Relaxed crystal structures

Mn5FeIr6 (Cmmm), relaxed in r2SCAN:
{"group": "Cmmm", "cell": {"a": 3.885, "b": 11.651, "c": 7.166}, "sites": [["Mn", "2a", 0, 0, 0], ["Mn", "4i", 0, 0.3338, 0], ["Mn", "4j", 0, 0.3338, 0.5], ["Fe", "2d", 0, 0, 0.5], ["Ir", "4l", 0, 0.5, 0.2533], ["Ir", "8n", 0, 0.1659, 0.2516]]}
